Relaxed structures from a DFT study of an adlayer of atomic Co on Co/Si-terminated CoSi2(110)

They can include metastable forms and reference structures, such as a clean host or a free molecule. Learned potentials proposed many of the starting structures, and made any amorphous part.

A slab (Co48Si60, net moment 19.8 μB), relaxed in rev-vdW-DF2 with the first 54 atoms held:
108
Lattice="11.3475 0 0 -3.7825 10.6985 0 0 0 22.5" pbc="T T F"
Co 0 0 6
Si 6.935 0.446 6
Si 9.456 1.337 6
Co 5.043 1.783 6
Si 0.63 2.229 6
Si 3.152 3.12 6
Co -1.261 3.566 6
Si 5.674 4.012 6
Si 8.195 4.904 6
Co 3.783 5.349 6
Si -0.63 5.795 6
Si 1.891 6.687 6
Co -2.522 7.132 6
Si 4.413 7.578 6
Si 6.935 8.47 6
Co 2.522 8.915 6
Si -1.891 9.361 6
Si 0.63 10.253 6
Si 1.261 0.446 7.891
Co 8.195 0.892 7.891
Si 3.783 1.337 7.891
Si 6.304 2.229 7.891
Co 1.891 2.675 7.891
Si 8.826 3.12 7.891
Si 0 4.012 7.891
Co 6.935 4.458 7.891
Si 2.522 4.904 7.891
Si 5.043 5.795 7.891
Co 0.63 6.241 7.891
Si 7.565 6.687 7.891
Si -1.261 7.578 7.891
Co 5.674 8.024 7.891
Si 1.261 8.47 7.891
Si 3.782 9.361 7.891
Co -0.63 9.807 7.891
Si 6.304 10.253 7.891
Co 0 0 9.783
Si 6.935 0.446 9.783
Si 9.456 1.337 9.783
Co 5.043 1.783 9.783
Si 0.63 2.229 9.783
Si 3.152 3.12 9.783
Co -1.261 3.566 9.783
Si 5.674 4.012 9.783
Si 8.195 4.904 9.783
Co 3.783 5.349 9.783
Si -0.63 5.795 9.783
Si 1.891 6.687 9.783
Co -2.522 7.132 9.783
Si 4.413 7.578 9.783
Si 6.935 8.47 9.783
Co 2.522 8.915 9.783
Si -1.891 9.361 9.783
Si 0.63 10.253 9.783
Si 1.229 0.43 11.627
Si 3.798 1.34 11.639
Si 6.244 2.196 11.636
Si 8.807 3.122 11.592
Si -0.055 4.007 11.639
Si 2.566 4.905 11.606
Si 4.992 5.792 11.632
Si 7.545 6.667 11.586
Si -1.316 7.537 11.621
Si 1.321 8.503 11.633
Si 3.724 9.344 11.649
Si 6.325 10.258 11.62
Co 8.177 0.882 11.734
Co 6.909 4.453 11.73
Co 0.674 6.242 11.698
Co 1.873 2.675 11.751
Co 5.648 8.015 11.756
Co -0.638 9.799 11.782
Co 7.482 2.664 13.53
Co 9.909 3.63 13.517
Co 1.364 4.514 13.532
Si -0.653 5.75 13.523
Co 8.754 6.905 13.485
Co 0.072 7.978 13.464
Co 4.984 9.806 13.532
Co 7.567 10.685 13.54
Co 2.505 0.928 13.588
Co 4.996 1.768 13.589
Si 0.51 2.277 13.588
Co 3.79 5.327 13.557
Co 6.246 6.185 13.571
Si 7 8.432 13.617
Si -1.957 9.227 13.62
Si 9.432 1.352 13.658
Si 5.591 3.966 13.669
Co 2.49 8.957 13.65
Si 6.894 0.456 13.751
Si 3.138 3.115 13.796
Si 2.006 6.725 13.786
Si 4.368 7.564 13.807
Si 0.6 10.282 13.907
Si 7.82 4.727 14.433
Co 0.488 6.26 15.392
Co 0.138 3.686 15.46
Co -1.708 5.288 15.496
Co -1.407 7.724 15.5
Co 5.762 8.396 15.472
Co 9.928 0.099 15.555
Co 0.637 1.18 15.595
Co 9.514 2.584 15.631
Co 7.702 6.955 15.61
Co 0.74 8.693 15.636
Co 8.021 9.32 15.623
Co -1.157 10.163 15.558

A slab (Co48Si60, net moment 19.3 μB), relaxed in rev-vdW-DF2 with the first 54 atoms held:
108
Lattice="11.3475 0 0 -3.7825 10.6985 0 0 0 22.5" pbc="T T F"
Co 0 0 6
Si 6.935 0.446 6
Si 9.456 1.337 6
Co 5.043 1.783 6
Si 0.63 2.229 6
Si 3.152 3.12 6
Co -1.261 3.566 6
Si 5.674 4.012 6
Si 8.195 4.904 6
Co 3.783 5.349 6
Si -0.63 5.795 6
Si 1.891 6.687 6
Co -2.522 7.132 6
Si 4.413 7.578 6
Si 6.935 8.47 6
Co 2.522 8.915 6
Si -1.891 9.361 6
Si 0.63 10.253 6
Si 1.261 0.446 7.891
Co 8.195 0.892 7.891
Si 3.783 1.337 7.891
Si 6.304 2.229 7.891
Co 1.891 2.675 7.891
Si 8.826 3.12 7.891
Si 0 4.012 7.891
Co 6.935 4.458 7.891
Si 2.522 4.904 7.891
Si 5.043 5.795 7.891
Co 0.63 6.241 7.891
Si 7.565 6.687 7.891
Si -1.261 7.578 7.891
Co 5.674 8.024 7.891
Si 1.261 8.47 7.891
Si 3.782 9.361 7.891
Co -0.63 9.807 7.891
Si 6.304 10.253 7.891
Co 0 0 9.783
Si 6.935 0.446 9.783
Si 9.456 1.337 9.783
Co 5.043 1.783 9.783
Si 0.63 2.229 9.783
Si 3.152 3.12 9.783
Co -1.261 3.566 9.783
Si 5.674 4.012 9.783
Si 8.195 4.904 9.783
Co 3.783 5.349 9.783
Si -0.63 5.795 9.783
Si 1.891 6.687 9.783
Co -2.522 7.132 9.783
Si 4.413 7.578 9.783
Si 6.935 8.47 9.783
Co 2.522 8.915 9.783
Si -1.891 9.361 9.783
Si 0.63 10.253 9.783
Si 1.2 0.422 11.613
Si 3.838 1.38 11.64
Si 6.252 2.227 11.635
Si 8.861 3.154 11.631
Si -0.043 4.006 11.648
Si 2.547 4.908 11.635
Si 5.004 5.771 11.616
Si 7.6 6.68 11.64
Si 1.315 8.465 11.6
Si 3.746 9.345 11.618
Si 6.345 10.254 11.613
Co 8.19 0.892 11.728
Co 1.888 2.676 11.742
Co 6.927 4.449 11.706
Si -1.338 7.531 11.667
Co 5.675 8.021 11.742
Co -0.636 9.807 11.715
Co 0.619 6.23 11.755
Co 2.494 0.901 13.482
Co 7.547 2.707 13.5
Co 6.25 6.221 13.488
Co 0.054 8.044 13.469
Co 5.079 9.777 13.508
Si 6.921 0.462 13.646
Si 9.429 1.366 13.643
Co 5.04 1.804 13.642
Si 0.542 2.22 13.583
Co 10.062 3.587 13.602
Co 1.28 4.485 13.555
Co 3.765 5.364 13.574
Co 2.55 8.899 13.553
Si -1.944 9.33 13.591
Si 0.683 10.284 13.563
Co 7.535 10.657 13.56
Si 5.649 4.014 13.712
Si 8.174 4.903 13.708
Co 8.765 7.096 13.656
Si 3.213 3.164 13.841
Si -0.668 5.773 13.764
Si 4.397 7.538 13.85
Si 1.879 6.652 13.96
Si 6.816 8.327 14.149
Co -0.495 9.628 15.411
Co 8.244 0.699 15.471
Co 10.706 1.64 15.471
Co 1.709 2.642 15.451
Co 1.908 10.578 15.461
Co 1.276 0.31 15.603
Co 3.593 1.213 15.594
Co -0.85 7.303 15.578
Co 1.418 8.262 15.604
Co -2.781 8.703 15.595
Co 3.875 9.135 15.581
Co 6.426 10.053 15.649

A slab (Co51Si60, net moment 24.4 μB), relaxed in rev-vdW-DF2 with the first 54 atoms held:
111
Lattice="11.3475 0 0 -3.7825 10.6985 0 0 0 22.5" pbc="T T F"
Co 0 0 6
Si 6.935 0.446 6
Si 9.456 1.337 6
Co 5.043 1.783 6
Si 0.63 2.229 6
Si 3.152 3.12 6
Co -1.261 3.566 6
Si 5.674 4.012 6
Si 8.195 4.904 6
Co 3.783 5.349 6
Si -0.63 5.795 6
Si 1.891 6.687 6
Co -2.522 7.132 6
Si 4.413 7.578 6
Si 6.935 8.47 6
Co 2.522 8.915 6
Si -1.891 9.361 6
Si 0.63 10.253 6
Si 1.261 0.446 7.891
Co 8.195 0.892 7.891
Si 3.783 1.337 7.891
Si 6.304 2.229 7.891
Co 1.891 2.675 7.891
Si 8.826 3.12 7.891
Si 0 4.012 7.891
Co 6.935 4.458 7.891
Si 2.522 4.904 7.891
Si 5.043 5.795 7.891
Co 0.63 6.241 7.891
Si 7.565 6.687 7.891
Si -1.261 7.578 7.891
Co 5.674 8.024 7.891
Si 1.261 8.47 7.891
Si 3.782 9.361 7.891
Co -0.63 9.807 7.891
Si 6.304 10.253 7.891
Co 0 0 9.783
Si 6.935 0.446 9.783
Si 9.456 1.337 9.783
Co 5.043 1.783 9.783
Si 0.63 2.229 9.783
Si 3.152 3.12 9.783
Co -1.261 3.566 9.783
Si 5.674 4.012 9.783
Si 8.195 4.904 9.783
Co 3.783 5.349 9.783
Si -0.63 5.795 9.783
Si 1.891 6.687 9.783
Co -2.522 7.132 9.783
Si 4.413 7.578 9.783
Si 6.935 8.47 9.783
Co 2.522 8.915 9.783
Si -1.891 9.361 9.783
Si 0.63 10.253 9.783
Si 1.218 0.43 11.594
Si 3.828 1.377 11.644
Si 6.246 2.218 11.649
Si 8.857 3.141 11.629
Si -0.017 4.005 11.626
Si 2.557 4.9 11.612
Si 5.01 5.795 11.631
Si 7.567 6.681 11.603
Si -1.273 7.556 11.578
Si 1.322 8.476 11.625
Si 3.744 9.342 11.638
Si 6.333 10.264 11.604
Co 6.937 4.47 11.728
Co 0.63 6.235 11.743
Co -0.622 9.797 11.707
Co 8.191 0.889 11.758
Co 1.892 2.672 11.776
Co 5.667 8.021 11.769
Co 8.919 6.858 13.449
Co 2.482 0.84 13.482
Co 7.543 2.717 13.508
Co -1.309 3.784 13.526
Co 1.329 4.529 13.525
Co 0.004 7.999 13.494
Co 5.069 9.801 13.545
Co 7.556 10.673 13.518
Co 4.979 1.824 13.642
Si 0.515 2.26 13.639
Co 3.785 5.351 13.556
Co 6.276 6.204 13.578
Si 7.07 8.39 13.625
Co 2.546 8.923 13.601
Si -1.952 9.228 13.584
Si 0.646 10.262 13.58
Si 6.873 0.475 13.662
Si 9.498 1.421 13.66
Si 5.62 3.993 13.664
Si 1.95 6.718 13.795
Si 3.119 3.15 13.993
Si 4.392 7.544 13.957
Si 7.955 4.787 14.306
Si -0.352 5.833 14.302
Co -0.703 9.845 15.396
Co 5.511 0.027 15.488
Co 8.092 1.052 15.473
Co 5.904 8.191 15.527
Co 1.096 0.747 15.575
Co 3.397 1.471 15.634
Co 10.367 2.401 15.583
Co 1.333 3.061 15.584
Co 7.85 6.739 15.649
Co -1.296 7.507 15.606
Co 1.236 8.402 15.594
Co -3.119 9.109 15.56
Co 3.815 9.433 15.615
Co 6.301 10.547 15.623
Co -1.711 4.869 15.758

A slab (Co51Si60, net moment 23 μB), relaxed in rev-vdW-DF2 with the first 54 atoms held:
111
Lattice="11.3475 0 0 -3.7825 10.6985 0 0 0 22.5" pbc="T T F"
Co 0 0 6
Si 6.935 0.446 6
Si 9.456 1.337 6
Co 5.043 1.783 6
Si 0.63 2.229 6
Si 3.152 3.12 6
Co -1.261 3.566 6
Si 5.674 4.012 6
Si 8.195 4.904 6
Co 3.783 5.349 6
Si -0.63 5.795 6
Si 1.891 6.687 6
Co -2.522 7.132 6
Si 4.413 7.578 6
Si 6.935 8.47 6
Co 2.522 8.915 6
Si -1.891 9.361 6
Si 0.63 10.253 6
Si 1.261 0.446 7.891
Co 8.195 0.892 7.891
Si 3.783 1.337 7.891
Si 6.304 2.229 7.891
Co 1.891 2.675 7.891
Si 8.826 3.12 7.891
Si 0 4.012 7.891
Co 6.935 4.458 7.891
Si 2.522 4.904 7.891
Si 5.043 5.795 7.891
Co 0.63 6.241 7.891
Si 7.565 6.687 7.891
Si -1.261 7.578 7.891
Co 5.674 8.024 7.891
Si 1.261 8.47 7.891
Si 3.782 9.361 7.891
Co -0.63 9.807 7.891
Si 6.304 10.253 7.891
Co 0 0 9.783
Si 6.935 0.446 9.783
Si 9.456 1.337 9.783
Co 5.043 1.783 9.783
Si 0.63 2.229 9.783
Si 3.152 3.12 9.783
Co -1.261 3.566 9.783
Si 5.674 4.012 9.783
Si 8.195 4.904 9.783
Co 3.783 5.349 9.783
Si -0.63 5.795 9.783
Si 1.891 6.687 9.783
Co -2.522 7.132 9.783
Si 4.413 7.578 9.783
Si 6.935 8.47 9.783
Co 2.522 8.915 9.783
Si -1.891 9.361 9.783
Si 0.63 10.253 9.783
Si 1.196 0.453 11.608
Si 3.842 1.39 11.644
Si 8.846 3.129 11.629
Si -0.045 4.002 11.634
Si 2.563 4.902 11.648
Si 4.999 5.766 11.646
Si 7.609 6.676 11.625
Si -1.298 7.55 11.6
Si 1.312 8.484 11.615
Si 3.728 9.339 11.622
Si 6.341 10.282 11.609
Si 6.264 2.225 11.652
Co 6.93 4.454 11.725
Co 0.633 6.241 11.741
Co 5.674 8.006 11.727
Co -0.627 9.82 11.695
Co 8.187 0.896 11.759
Co 1.888 2.68 11.772
Co 2.495 0.862 13.465
Co 1.202 4.451 13.524
Co 6.355 6.205 13.539
Co -0.017 8.036 13.472
Si -1.959 9.333 13.546
Co 5.052 9.795 13.471
Co 11.308 0.018 13.573
Co 5.049 1.809 13.639
Co 7.604 2.732 13.551
Co 10.036 3.61 13.571
Co 3.786 5.329 13.596
Co -2.493 7.098 13.56
Si 6.98 8.468 13.616
Co 2.525 8.907 13.585
Si 0.656 10.268 13.593
Si 6.897 0.458 13.662
Si 5.658 4.001 13.672
Si 1.906 6.676 13.661
Si 4.429 7.542 13.662
Si 0.548 2.244 13.827
Si 3.184 3.144 13.823
Si 9.463 1.383 13.919
Si -0.643 5.774 13.963
Si 8.145 4.875 14.138
Co -0.715 9.823 15.389
Co 5.519 0.017 15.513
Co 1.738 3.128 15.547
Co 3.194 7.141 15.513
Co 5.781 7.986 15.459
Co -3.128 9.006 15.476
Co 1.215 0.69 15.57
Co 7.901 1.016 15.583
Co 3.496 1.456 15.588
Co 0.982 5.926 15.578
Co -1.104 7.444 15.613
Co 1.209 8.383 15.62
Co 3.822 9.407 15.612
Co 6.164 10.353 15.594
Co 7.799 6.687 15.67

A slab (Co51Si60, net moment 23.3 μB), relaxed in rev-vdW-DF2 with the first 54 atoms held:
111
Lattice="11.3475 0 0 -3.7825 10.6985 0 0 0 22.5" pbc="T T F"
Co 0 0 6
Si 6.935 0.446 6
Si 9.456 1.337 6
Co 5.043 1.783 6
Si 0.63 2.229 6
Si 3.152 3.12 6
Co -1.261 3.566 6
Si 5.674 4.012 6
Si 8.195 4.904 6
Co 3.783 5.349 6
Si -0.63 5.795 6
Si 1.891 6.687 6
Co -2.522 7.132 6
Si 4.413 7.578 6
Si 6.935 8.47 6
Co 2.522 8.915 6
Si -1.891 9.361 6
Si 0.63 10.253 6
Si 1.261 0.446 7.891
Co 8.195 0.892 7.891
Si 3.783 1.337 7.891
Si 6.304 2.229 7.891
Co 1.891 2.675 7.891
Si 8.826 3.12 7.891
Si 0 4.012 7.891
Co 6.935 4.458 7.891
Si 2.522 4.904 7.891
Si 5.043 5.795 7.891
Co 0.63 6.241 7.891
Si 7.565 6.687 7.891
Si -1.261 7.578 7.891
Co 5.674 8.024 7.891
Si 1.261 8.47 7.891
Si 3.782 9.361 7.891
Co -0.63 9.807 7.891
Si 6.304 10.253 7.891
Co 0 0 9.783
Si 6.935 0.446 9.783
Si 9.456 1.337 9.783
Co 5.043 1.783 9.783
Si 0.63 2.229 9.783
Si 3.152 3.12 9.783
Co -1.261 3.566 9.783
Si 5.674 4.012 9.783
Si 8.195 4.904 9.783
Co 3.783 5.349 9.783
Si -0.63 5.795 9.783
Si 1.891 6.687 9.783
Co -2.522 7.132 9.783
Si 4.413 7.578 9.783
Si 6.935 8.47 9.783
Co 2.522 8.915 9.783
Si -1.891 9.361 9.783
Si 0.63 10.253 9.783
Si 1.205 0.432 11.61
Si 3.834 1.383 11.63
Si 6.249 2.23 11.64
Si 8.858 3.147 11.64
Si 2.555 4.907 11.624
Si 5.005 5.784 11.636
Si 7.593 6.686 11.627
Si -1.302 7.545 11.608
Si 1.32 8.467 11.611
Si 3.73 9.334 11.624
Si 6.34 10.271 11.621
Co 8.177 0.893 11.735
Co 1.884 2.675 11.738
Si -0.052 4.009 11.656
Co 6.931 4.466 11.732
Co -0.622 9.811 11.697
Co 0.637 6.233 11.762
Co 5.658 8.015 11.759
Co 2.53 0.887 13.464
Co 7.538 2.707 13.509
Co 1.319 4.458 13.529
Co 8.818 7.121 13.549
Co 0.015 8.046 13.466
Co 5.006 9.803 13.507
Co 11.33 0.011 13.569
Co 5 1.82 13.635
Co 10.055 3.586 13.609
Co 3.788 5.323 13.565
Co 6.296 6.199 13.562
Si 6.956 8.482 13.623
Co 2.529 8.908 13.586
Si -1.932 9.351 13.559
Si 0.662 10.275 13.606
Si 6.861 0.476 13.675
Si 9.424 1.361 13.657
Si 0.605 2.244 13.656
Si 5.65 3.999 13.697
Si -0.674 5.76 13.727
Si 1.935 6.68 13.825
Si 4.384 7.516 13.898
Si 8.165 4.869 13.963
Si 3.164 3.141 14.056
Co -0.605 9.674 15.415
Co 8.172 0.764 15.483
Co 10.661 1.754 15.496
Co 0.712 5.781 15.535
Co 5.963 7.862 15.543
Co -3.009 8.844 15.487
Co 1.823 10.582 15.517
Co 1.277 0.504 15.614
Co 3.477 1.335 15.648
Co 1.484 2.988 15.596
Co -1.104 7.321 15.552
Co 1.31 8.212 15.586
Co 3.842 9.17 15.611
Co 6.319 10.157 15.63
Co 7.901 6.515 15.663

A slab (Co54Si60, net moment 29.2 μB), relaxed in rev-vdW-DF2 with the first 54 atoms held:
114
Lattice="11.3475 0 0 -3.7825 10.6985 0 0 0 22.5" pbc="T T F"
Co 0 0 6
Si 6.935 0.446 6
Si 9.456 1.337 6
Co 5.043 1.783 6
Si 0.63 2.229 6
Si 3.152 3.12 6
Co -1.261 3.566 6
Si 5.674 4.012 6
Si 8.195 4.904 6
Co 3.783 5.349 6
Si -0.63 5.795 6
Si 1.891 6.687 6
Co -2.522 7.132 6
Si 4.413 7.578 6
Si 6.935 8.47 6
Co 2.522 8.915 6
Si -1.891 9.361 6
Si 0.63 10.253 6
Si 1.261 0.446 7.891
Co 8.195 0.892 7.891
Si 3.783 1.337 7.891
Si 6.304 2.229 7.891
Co 1.891 2.675 7.891
Si 8.826 3.12 7.891
Si 0 4.012 7.891
Co 6.935 4.458 7.891
Si 2.522 4.904 7.891
Si 5.043 5.795 7.891
Co 0.63 6.241 7.891
Si 7.565 6.687 7.891
Si -1.261 7.578 7.891
Co 5.674 8.024 7.891
Si 1.261 8.47 7.891
Si 3.782 9.361 7.891
Co -0.63 9.807 7.891
Si 6.304 10.253 7.891
Co 0 0 9.783
Si 6.935 0.446 9.783
Si 9.456 1.337 9.783
Co 5.043 1.783 9.783
Si 0.63 2.229 9.783
Si 3.152 3.12 9.783
Co -1.261 3.566 9.783
Si 5.674 4.012 9.783
Si 8.195 4.904 9.783
Co 3.783 5.349 9.783
Si -0.63 5.795 9.783
Si 1.891 6.687 9.783
Co -2.522 7.132 9.783
Si 4.413 7.578 9.783
Si 6.935 8.47 9.783
Co 2.522 8.915 9.783
Si -1.891 9.361 9.783
Si 0.63 10.253 9.783
Si 1.235 0.449 11.62
Si 3.814 1.338 11.637
Si 6.266 2.218 11.647
Si 8.846 3.122 11.626
Si -0.046 4.005 11.607
Si 2.568 4.912 11.608
Si 5.004 5.752 11.611
Si 1.295 8.516 11.607
Si 3.74 9.358 11.607
Si 6.349 10.26 11.606
Co 8.181 0.884 11.729
Co 1.913 2.689 11.734
Co 0.623 6.242 11.723
Si 7.627 6.698 11.665
Si -1.32 7.555 11.662
Co 5.683 8.021 11.723
Co -0.652 9.813 11.75
Co 6.942 4.443 11.78
Co 11.331 0.026 13.537
Co -1.249 3.538 13.539
Co 1.28 4.471 13.5
Co 6.232 6.215 13.496
Co 0.069 8.063 13.485
Co 5.018 9.809 13.501
Co 2.585 0.915 13.564
Si 9.442 1.34 13.606
Co 5.043 1.712 13.591
Si 0.631 2.223 13.569
Co 7.489 2.625 13.584
Co 3.769 5.31 13.563
Si 1.955 6.726 13.565
Si 4.341 7.582 13.562
Co 2.513 9.005 13.551
Si 8.233 4.884 13.705
Si -0.658 5.781 13.712
Co -2.519 7.127 13.672
Si 6.965 8.488 13.706
Si -1.938 9.361 13.678
Si 3.232 3.11 13.968
Si 5.7 3.962 14.017
Si 6.865 0.448 14.171
Si 0.475 10.264 14.319
Co -0.6 1.778 15.442
Co 1.709 2.429 15.546
Co 0.72 6.469 15.464
Co 3.186 7.095 15.467
Co 5.625 7.77 15.454
Co 8.45 1.149 15.631
Co 8.914 3.675 15.64
Co -0.074 4.18 15.599
Co 2.459 4.785 15.615
Co 4.98 5.481 15.648
Co 7.353 5.863 15.622
Co -0.991 8.433 15.621
Co 3.878 9.432 15.642
Co 6.412 10.075 15.602
Co -2.542 10.59 15.609
Co 1.418 8.712 15.697
Co -1.672 6.116 15.827
Co 8.02 8.172 15.816

A slab (Co54Si60, net moment 29.2 μB), relaxed in rev-vdW-DF2 with the first 54 atoms held:
114
Lattice="11.3475 0 0 -3.7825 10.6985 0 0 0 22.5" pbc="T T F"
Co 0 0 6
Si 6.935 0.446 6
Si 9.456 1.337 6
Co 5.043 1.783 6
Si 0.63 2.229 6
Si 3.152 3.12 6
Co -1.261 3.566 6
Si 5.674 4.012 6
Si 8.195 4.904 6
Co 3.783 5.349 6
Si -0.63 5.795 6
Si 1.891 6.687 6
Co -2.522 7.132 6
Si 4.413 7.578 6
Si 6.935 8.47 6
Co 2.522 8.915 6
Si -1.891 9.361 6
Si 0.63 10.253 6
Si 1.261 0.446 7.891
Co 8.195 0.892 7.891
Si 3.783 1.337 7.891
Si 6.304 2.229 7.891
Co 1.891 2.675 7.891
Si 8.826 3.12 7.891
Si 0 4.012 7.891
Co 6.935 4.458 7.891
Si 2.522 4.904 7.891
Si 5.043 5.795 7.891
Co 0.63 6.241 7.891
Si 7.565 6.687 7.891
Si -1.261 7.578 7.891
Co 5.674 8.024 7.891
Si 1.261 8.47 7.891
Si 3.782 9.361 7.891
Co -0.63 9.807 7.891
Si 6.304 10.253 7.891
Co 0 0 9.783
Si 6.935 0.446 9.783
Si 9.456 1.337 9.783
Co 5.043 1.783 9.783
Si 0.63 2.229 9.783
Si 3.152 3.12 9.783
Co -1.261 3.566 9.783
Si 5.674 4.012 9.783
Si 8.195 4.904 9.783
Co 3.783 5.349 9.783
Si -0.63 5.795 9.783
Si 1.891 6.687 9.783
Co -2.522 7.132 9.783
Si 4.413 7.578 9.783
Si 6.935 8.47 9.783
Co 2.522 8.915 9.783
Si -1.891 9.361 9.783
Si 0.63 10.253 9.783
Si 1.242 0.445 11.627
Si 3.82 1.35 11.648
Si 6.273 2.227 11.635
Si 8.852 3.117 11.619
Si -0.045 4.006 11.605
Si 2.562 4.907 11.604
Si 5.011 5.751 11.607
Si 1.3 8.513 11.611
Si 3.735 9.352 11.609
Si 6.351 10.261 11.609
Co 8.172 0.875 11.734
Co 1.904 2.681 11.729
Co 0.619 6.247 11.72
Si 7.622 6.712 11.661
Si -1.324 7.57 11.664
Co 5.679 8.025 11.726
Co 6.957 4.451 11.751
Co -0.635 9.823 11.781
Co -0.008 0.03 13.541
Co -1.244 3.54 13.536
Co 1.282 4.458 13.497
Co 3.793 5.247 13.541
Co 6.239 6.202 13.486
Co 0.07 8.047 13.496
Co 5.022 9.793 13.506
Co 2.6 0.943 13.587
Si 9.464 1.343 13.557
Co 5.042 1.872 13.59
Si 0.653 2.229 13.622
Co 7.508 2.651 13.562
Si 1.966 6.678 13.561
Si 4.348 7.529 13.567
Co 2.535 8.95 13.566
Si 8.244 4.904 13.687
Si -0.663 5.776 13.696
Co 8.822 7.139 13.669
Si 6.962 8.485 13.716
Si -1.926 9.381 13.705
Si 6.848 0.457 13.935
Si 0.616 10.307 13.99
Si 3.216 3.116 14.21
Si 5.838 4.002 14.328
Co 10.675 1.78 15.443
Co 0.669 6.487 15.448
Co 8.37 1.119 15.527
Co 3.108 7.169 15.469
Co 5.575 7.788 15.466
Co 8.845 3.661 15.61
Co -0.104 4.177 15.601
Co 2.416 4.828 15.646
Co 7.278 5.815 15.631
Co -1.064 8.383 15.62
Co 1.305 8.779 15.64
Co 3.836 9.476 15.613
Co 6.381 10.073 15.601
Co -2.611 10.578 15.644
Co 1.628 2.396 15.657
Co 4.869 5.545 15.698
Co -1.725 6.069 15.807
Co 7.967 8.128 15.831

A slab (Co54Si60, net moment 29.3 μB), relaxed in rev-vdW-DF2 with the first 54 atoms held:
114
Lattice="11.3475 0 0 -3.7825 10.6985 0 0 0 22.5" pbc="T T F"
Co 0 0 6
Si 6.935 0.446 6
Si 9.456 1.337 6
Co 5.043 1.783 6
Si 0.63 2.229 6
Si 3.152 3.12 6
Co -1.261 3.566 6
Si 5.674 4.012 6
Si 8.195 4.904 6
Co 3.783 5.349 6
Si -0.63 5.795 6
Si 1.891 6.687 6
Co -2.522 7.132 6
Si 4.413 7.578 6
Si 6.935 8.47 6
Co 2.522 8.915 6
Si -1.891 9.361 6
Si 0.63 10.253 6
Si 1.261 0.446 7.891
Co 8.195 0.892 7.891
Si 3.783 1.337 7.891
Si 6.304 2.229 7.891
Co 1.891 2.675 7.891
Si 8.826 3.12 7.891
Si 0 4.012 7.891
Co 6.935 4.458 7.891
Si 2.522 4.904 7.891
Si 5.043 5.795 7.891
Co 0.63 6.241 7.891
Si 7.565 6.687 7.891
Si -1.261 7.578 7.891
Co 5.674 8.024 7.891
Si 1.261 8.47 7.891
Si 3.782 9.361 7.891
Co -0.63 9.807 7.891
Si 6.304 10.253 7.891
Co 0 0 9.783
Si 6.935 0.446 9.783
Si 9.456 1.337 9.783
Co 5.043 1.783 9.783
Si 0.63 2.229 9.783
Si 3.152 3.12 9.783
Co -1.261 3.566 9.783
Si 5.674 4.012 9.783
Si 8.195 4.904 9.783
Co 3.783 5.349 9.783
Si -0.63 5.795 9.783
Si 1.891 6.687 9.783
Co -2.522 7.132 9.783
Si 4.413 7.578 9.783
Si 6.935 8.47 9.783
Co 2.522 8.915 9.783
Si -1.891 9.361 9.783
Si 0.63 10.253 9.783
Si 1.242 0.444 11.627
Si 3.821 1.351 11.648
Si 6.273 2.228 11.634
Si 8.852 3.118 11.618
Si -0.046 4.007 11.605
Si 2.56 4.907 11.602
Si 5.012 5.753 11.604
Si 1.301 8.515 11.613
Si 3.734 9.353 11.61
Si 6.352 10.261 11.609
Co 8.171 0.875 11.735
Co 1.902 2.68 11.728
Co 0.619 6.249 11.72
Si 7.621 6.713 11.661
Si -1.325 7.573 11.664
Co 5.678 8.027 11.727
Co 6.955 4.452 11.751
Co -0.633 9.825 11.784
Co -0.007 0.03 13.542
Co -1.244 3.542 13.537
Co 1.282 4.457 13.494
Co 3.795 5.242 13.535
Co 6.239 6.204 13.486
Co 0.069 8.046 13.498
Co 5.021 9.792 13.508
Co 2.601 0.948 13.589
Si 9.467 1.344 13.554
Co 5.043 1.882 13.588
Si 0.655 2.23 13.626
Co 7.512 2.655 13.559
Si 1.965 6.675 13.566
Si 4.345 7.526 13.567
Co 2.535 8.949 13.569
Si 8.244 4.908 13.688
Si -0.663 5.777 13.696
Co 8.821 7.141 13.668
Si 6.961 8.486 13.718
Si -1.926 9.383 13.703
Si 6.847 0.461 13.923
Si 0.622 10.313 13.966
Si 3.216 3.118 14.226
Si 5.847 4.004 14.34
Co 10.671 1.784 15.443
Co 8.366 1.122 15.52
Co 0.663 6.495 15.451
Co 3.102 7.179 15.472
Co 5.571 7.791 15.467
Co 8.84 3.665 15.611
Co -0.104 4.181 15.601
Co 2.41 4.837 15.646
Co 7.272 5.816 15.634
Co -1.072 8.389 15.618
Co 1.296 8.789 15.637
Co 3.834 9.481 15.612
Co 6.381 10.077 15.602
Co -2.612 10.579 15.646
Co 1.623 2.393 15.664
Co 4.863 5.55 15.694
Co -1.727 6.07 15.805
Co 7.962 8.128 15.832
